Relaxed structures from a DFT study of NF3 adsorbed on bare α-quartz SiO2(0001), closed by siloxane bridges

They can include metastable forms and reference structures, such as a clean host or a free molecule. Learned potentials proposed many of the starting structures, and made any amorphous part.

A slab (F3H14NO77Si35), relaxed in r2SCAN+rVV10 with the first 56 atoms held:
130
Lattice="12.8783 0 0 -6.4392 11.153 0 0 0 25" pbc="T T F"
O 4.898 0.035 5
H 0.004 0.703 5.009
O 0.299 1.628 5
H 8.283 2.296 5.009
O 8.578 3.221 5
H 3.683 3.89 5.009
O 3.978 4.815 5
H -0.916 5.483 5.009
O -0.621 6.408 5
H 7.363 7.076 5.009
O 7.658 8.001 5
H 2.764 8.669 5.009
O 3.058 9.595 5
H -1.836 10.263 5.009
H 6.634 0.006 5.192
H 2.035 1.599 5.192
H 10.314 3.192 5.192
H 5.714 4.786 5.192
H 1.115 6.379 5.192
H -3.485 7.972 5.192
H 4.794 9.565 5.192
O 7.541 0.274 5.441
O 2.942 1.867 5.441
O -1.658 3.46 5.441
O 6.621 5.053 5.441
O 2.022 6.647 5.441
O -2.578 8.24 5.441
O 5.701 9.833 5.441
Si 4.106 0.968 6.098
Si -0.493 2.562 6.098
Si 7.786 4.155 6.098
Si 3.187 5.748 6.098
Si -1.413 7.341 6.098
Si 6.866 8.935 6.098
Si 2.267 10.528 6.098
O 9.677 0.513 6.697
O 5.077 2.107 6.697
O 0.478 3.7 6.697
O 8.757 5.293 6.697
O 4.157 6.887 6.697
O -0.442 8.48 6.697
O -5.042 10.073 6.697
O -0.869 1.538 7.291
O 7.41 3.131 7.291
O 2.81 4.724 7.291
O -1.789 6.317 7.291
O 6.49 7.911 7.291
O 1.891 9.504 7.291
O -2.709 11.097 7.291
Si 10.744 0.739 7.89
Si 6.144 2.333 7.89
Si 1.545 3.926 7.89
Si -3.054 5.519 7.89
Si 5.224 7.113 7.89
Si 0.625 8.706 7.89
Si -3.974 10.299 7.89
O 6.544 0.88 8.455
O 1.944 2.473 8.456
O 10.225 4.067 8.456
O 5.623 5.66 8.456
O 1.025 7.254 8.457
O -3.575 8.846 8.457
O 4.704 10.44 8.457
O 10.154 1.574 9.134
O 5.554 3.168 9.134
O 0.955 4.761 9.134
O -3.645 6.354 9.134
O 4.634 7.947 9.134
O 0.034 9.541 9.133
O -4.564 11.134 9.134
Si 1.861 1.481 9.719
Si 10.142 3.075 9.718
Si 5.541 4.668 9.718
Si 0.942 6.261 9.719
Si -3.658 7.854 9.719
Si 4.621 9.448 9.719
Si 0.022 11.041 9.717
O 7.704 0.243 10.688
O 0.549 1.586 10.669
O 3.104 1.839 10.689
O 8.829 3.18 10.667
O -1.494 3.43 10.689
O 4.229 4.773 10.668
O 6.784 5.026 10.687
O -0.37 6.366 10.668
O 2.186 6.615 10.69
O 7.909 7.96 10.668
O -2.414 8.209 10.689
O 3.308 9.553 10.668
O 5.864 9.803 10.69
O -1.292 11.146 10.665
Si 7.83 0.32 12.303
Si 0.506 1.433 12.294
Si 3.23 1.911 12.304
Si 8.787 3.027 12.292
Si -1.368 3.505 12.304
Si 4.187 4.619 12.293
Si 6.911 5.1 12.302
Si -0.413 6.213 12.293
Si 2.312 6.691 12.305
Si 7.866 7.808 12.293
Si -2.287 8.285 12.304
Si 3.265 9.4 12.294
Si 5.99 9.878 12.305
Si -1.335 10.993 12.29
O 8.862 1.476 12.707
O 4.262 3.067 12.707
O -0.337 4.662 12.708
O 7.942 6.256 12.708
O 3.342 7.849 12.708
O -1.255 9.442 12.706
O -5.857 11.035 12.709
O 7.439 3.683 12.85
O 3.756 0.493 12.85
O 6.374 0.602 12.928
O -0.841 2.089 12.855
O 1.777 2.192 12.935
O 10.056 3.785 12.934
O 2.841 5.275 12.856
O 5.458 5.377 12.935
O -1.759 6.869 12.855
O 0.858 6.971 12.935
O 6.519 8.462 12.855
O -3.741 8.565 12.934
O 1.918 10.056 12.854
O 4.536 10.158 12.935
N 5.931 2.803 15.395
F 5.028 1.757 15.464
F 7.138 2.135 15.482
F 5.823 3.344 16.663

A slab (F3H14NO77Si35), relaxed in r2SCAN+rVV10 with the first 56 atoms held:
130
Lattice="12.8783 0 0 -6.4392 11.153 0 0 0 25" pbc="T T F"
O 4.898 0.035 5
H 0.004 0.703 5.009
O 0.299 1.628 5
H 8.283 2.296 5.009
O 8.578 3.221 5
H 3.683 3.89 5.009
O 3.978 4.815 5
H -0.916 5.483 5.009
O -0.621 6.408 5
H 7.363 7.076 5.009
O 7.658 8.001 5
H 2.764 8.669 5.009
O 3.058 9.595 5
H -1.836 10.263 5.009
H 6.634 0.006 5.192
H 2.035 1.599 5.192
H 10.314 3.192 5.192
H 5.714 4.786 5.192
H 1.115 6.379 5.192
H -3.485 7.972 5.192
H 4.794 9.565 5.192
O 7.541 0.274 5.441
O 2.942 1.867 5.441
O -1.658 3.46 5.441
O 6.621 5.053 5.441
O 2.022 6.647 5.441
O -2.578 8.24 5.441
O 5.701 9.833 5.441
Si 4.106 0.968 6.098
Si -0.493 2.562 6.098
Si 7.786 4.155 6.098
Si 3.187 5.748 6.098
Si -1.413 7.341 6.098
Si 6.866 8.935 6.098
Si 2.267 10.528 6.098
O 9.677 0.513 6.697
O 5.077 2.107 6.697
O 0.478 3.7 6.697
O 8.757 5.293 6.697
O 4.157 6.887 6.697
O -0.442 8.48 6.697
O -5.042 10.073 6.697
O -0.869 1.538 7.291
O 7.41 3.131 7.291
O 2.81 4.724 7.291
O -1.789 6.317 7.291
O 6.49 7.911 7.291
O 1.891 9.504 7.291
O -2.709 11.097 7.291
Si 10.744 0.739 7.89
Si 6.144 2.333 7.89
Si 1.545 3.926 7.89
Si -3.054 5.519 7.89
Si 5.224 7.113 7.89
Si 0.625 8.706 7.89
Si -3.974 10.299 7.89
O 6.543 0.88 8.457
O 1.943 2.473 8.457
O 10.224 4.067 8.457
O 5.627 5.66 8.454
O 1.022 7.252 8.454
O -3.575 8.847 8.457
O 4.704 10.44 8.458
O 10.152 1.574 9.133
O 5.556 3.168 9.134
O 0.957 4.761 9.135
O -3.644 6.354 9.134
O 4.635 7.947 9.135
O 0.035 9.54 9.134
O -4.566 11.134 9.133
Si 1.86 1.481 9.719
Si 10.139 3.074 9.718
Si 5.544 4.669 9.716
Si 0.941 6.263 9.717
Si -3.657 7.854 9.719
Si 4.622 9.448 9.72
Si 0.022 11.041 9.719
O 7.705 0.242 10.689
O 0.549 1.587 10.67
O 3.104 1.834 10.688
O 8.827 3.18 10.668
O -1.496 3.426 10.69
O 4.23 4.776 10.661
O 6.785 5.024 10.689
O -0.371 6.365 10.668
O 2.184 6.628 10.685
O 7.909 7.959 10.669
O -2.414 8.209 10.689
O 3.311 9.552 10.671
O 5.865 9.804 10.69
O -1.29 11.146 10.669
Si 7.831 0.318 12.305
Si 0.508 1.435 12.295
Si 3.233 1.912 12.303
Si 8.784 3.027 12.293
Si -1.37 3.504 12.304
Si 4.186 4.619 12.286
Si 6.908 5.099 12.304
Si -0.413 6.213 12.293
Si 2.31 6.693 12.301
Si 7.866 7.806 12.294
Si -2.288 8.285 12.304
Si 3.268 9.398 12.296
Si 5.992 9.879 12.306
Si -1.333 10.993 12.294
O 8.861 1.476 12.708
O 4.267 3.067 12.699
O -0.339 4.661 12.707
O 7.94 6.255 12.71
O 3.342 7.847 12.712
O -1.257 9.441 12.709
O -5.856 11.036 12.71
O 2.833 5.27 12.835
O 3.76 0.496 12.856
O 6.378 0.597 12.935
O -0.838 2.09 12.858
O 1.78 2.193 12.935
O 7.437 3.682 12.854
O 10.055 3.784 12.934
O 5.453 5.379 12.932
O -1.76 6.868 12.855
O 0.857 6.97 12.935
O 6.52 8.463 12.856
O -3.742 8.564 12.935
O 1.921 10.055 12.856
O 4.538 10.157 12.937
F 1.185 4.489 15.242
F 3.243 3.945 15.505
F 2.628 5.985 15.763
N 2.244 4.699 16.099

A slab (F3H14NO77Si35), relaxed in r2SCAN+rVV10 with the first 56 atoms held:
130
Lattice="12.8783 0 0 -6.4392 11.153 0 0 0 25" pbc="T T F"
O 4.898 0.035 5
H 0.004 0.703 5.009
O 0.299 1.628 5
H 8.283 2.296 5.009
O 8.578 3.221 5
H 3.683 3.89 5.009
O 3.978 4.815 5
H -0.916 5.483 5.009
O -0.621 6.408 5
H 7.363 7.076 5.009
O 7.658 8.001 5
H 2.764 8.669 5.009
O 3.058 9.595 5
H -1.836 10.263 5.009
H 6.634 0.006 5.192
H 2.035 1.599 5.192
H 10.314 3.192 5.192
H 5.714 4.786 5.192
H 1.115 6.379 5.192
H -3.485 7.972 5.192
H 4.794 9.565 5.192
O 7.541 0.274 5.441
O 2.942 1.867 5.441
O -1.658 3.46 5.441
O 6.621 5.053 5.441
O 2.022 6.647 5.441
O -2.578 8.24 5.441
O 5.701 9.833 5.441
Si 4.106 0.968 6.098
Si -0.493 2.562 6.098
Si 7.786 4.155 6.098
Si 3.187 5.748 6.098
Si -1.413 7.341 6.098
Si 6.866 8.935 6.098
Si 2.267 10.528 6.098
O 9.677 0.513 6.697
O 5.077 2.107 6.697
O 0.478 3.7 6.697
O 8.757 5.293 6.697
O 4.157 6.887 6.697
O -0.442 8.48 6.697
O -5.042 10.073 6.697
O -0.869 1.538 7.291
O 7.41 3.131 7.291
O 2.81 4.724 7.291
O -1.789 6.317 7.291
O 6.49 7.911 7.291
O 1.891 9.504 7.291
O -2.709 11.097 7.291
Si 10.744 0.739 7.89
Si 6.144 2.333 7.89
Si 1.545 3.926 7.89
Si -3.054 5.519 7.89
Si 5.224 7.113 7.89
Si 0.625 8.706 7.89
Si -3.974 10.299 7.89
O 6.543 0.88 8.456
O 1.945 2.473 8.456
O 10.222 4.065 8.453
O 5.623 5.66 8.456
O 1.027 7.253 8.454
O -3.576 8.845 8.455
O 4.706 10.44 8.456
O 10.15 1.572 9.133
O 5.555 3.168 9.134
O 0.954 4.761 9.134
O -3.643 6.353 9.135
O 4.635 7.948 9.134
O 0.035 9.54 9.135
O -4.562 11.134 9.135
Si 1.863 1.482 9.718
Si 10.137 3.073 9.715
Si 5.541 4.668 9.718
Si 0.942 6.262 9.716
Si -3.658 7.855 9.718
Si 4.622 9.448 9.718
Si 0.021 11.041 9.718
O 7.703 0.245 10.688
O 0.551 1.586 10.667
O 3.105 1.84 10.69
O 8.826 3.18 10.666
O -1.496 3.428 10.683
O 4.229 4.772 10.668
O 6.784 5.025 10.688
O -0.371 6.373 10.663
O 2.186 6.617 10.687
O 7.908 7.96 10.666
O -2.415 8.213 10.688
O 3.309 9.554 10.667
O 5.865 9.805 10.689
O -1.292 11.146 10.667
Si 7.83 0.321 12.303
Si 0.506 1.433 12.292
Si 3.23 1.914 12.305
Si 8.785 3.029 12.291
Si -1.369 3.504 12.297
Si 4.186 4.621 12.293
Si 6.911 5.1 12.303
Si -0.415 6.216 12.287
Si 2.311 6.692 12.302
Si 7.865 7.808 12.292
Si -2.289 8.286 12.303
Si 3.265 9.402 12.292
Si 5.99 9.879 12.304
Si -1.334 10.994 12.292
O 8.861 1.477 12.707
O 4.26 3.07 12.712
O -0.334 4.661 12.691
O 7.942 6.256 12.707
O 3.34 7.85 12.707
O -1.258 9.443 12.709
O -5.857 11.036 12.709
O -0.844 2.087 12.847
O 3.758 0.497 12.854
O 6.375 0.6 12.933
O 1.775 2.193 12.935
O 7.439 3.684 12.854
O 10.057 3.788 12.93
O 2.84 5.277 12.854
O 5.457 5.379 12.934
O -1.761 6.869 12.851
O 0.856 6.971 12.931
O 6.518 8.462 12.853
O -3.743 8.566 12.933
O 1.919 10.057 12.853
O 4.536 10.159 12.934
F -0.002 3.477 15.472
N 0.722 4.655 15.497
F -0.292 5.599 15.558
F 1.187 4.667 16.796
